Relaxed crystal structures

CsAg2Bi (R-3m), relaxed in r2SCAN:
{"group": "R-3m", "cell": {"a": 5.025, "c": 19.717}, "sites": [["Bi", "3a", 0, 0, 0], ["Cs", "3b", 0, 0, 0.5], ["Ag", "6c", 0, 0, 0.3176]]}

CsLiPb2 (R-3m), relaxed in r2SCAN:
{"group": "R-3m", "cell": {"a": 4.872, "c": 21.856}, "sites": [["Li", "3a", 0, 0, 0], ["Cs", "3b", 0, 0, 0.5], ["Pb", "6c", 0, 0, 0.2959]]}

CsLiSn2 (R-3m), relaxed in r2SCAN:
{"group": "R-3m", "cell": {"a": 4.712, "c": 22.113}, "sites": [["Li", "3a", 0, 0, 0], ["Cs", "3b", 0, 0, 0.5], ["Sn", "6c", 0, 0, 0.2984]]}

CsLiBi2 (R-3m), relaxed in r2SCAN:
{"group": "R-3m", "cell": {"a": 5.297, "c": 20.946}, "sites": [["Li", "3a", 0, 0, 0], ["Cs", "3b", 0, 0, 0.5], ["Bi", "6c", 0, 0, 0.3087]]}

CsNaSe2 (R-3m), relaxed in r2SCAN:
{"group": "R-3m", "cell": {"a": 5.18, "c": 18.703}, "sites": [["Na", "3a", 0, 0, 0], ["Cs", "3b", 0, 0, 0.5], ["Se", "6c", 0, 0, 0.3156]]}

Mg2BiI (R-3m), relaxed in PBE:
{"group": "R-3m", "cell": {"a": 4.619, "c": 24.088}, "sites": [["Bi", "3a", 0, 0, 0], ["I", "3b", 0, 0, 0.5], ["Mg", "6c", 0, 0, 0.3858]]}

Cd2BiI (R-3m), relaxed in r2SCAN:
{"group": "R-3m", "cell": {"a": 4.62, "c": 25.078}, "sites": [["Bi", "3a", 0, 0, 0], ["I", "3b", 0, 0, 0.5], ["Cd", "6c", 0, 0, 0.3877]]}

CsNa2Bi (R-3m), relaxed in PBE:
{"group": "R-3m", "cell": {"a": 5.505, "c": 19.474}, "sites": [["Bi", "3a", 0, 0, 0], ["Cs", "3b", 0, 0, 0.5], ["Na", "6c", 0, 0, 0.3018]]}

CsAg2As (R-3m), relaxed in PBE:
{"group": "R-3m", "cell": {"a": 4.736, "c": 19.532}, "sites": [["As", "3a", 0, 0, 0], ["Cs", "3b", 0, 0, 0.5], ["Ag", "6c", 0, 0, 0.3151]]}

Mg2PbXe (R-3m), relaxed in r2SCAN:
{"group": "R-3m", "cell": {"a": 4.757, "c": 27.391}, "sites": [["Pb", "3a", 0, 0, 0], ["Xe", "3b", 0, 0, 0.5], ["Mg", "6c", 0, 0, 0.3628]]}
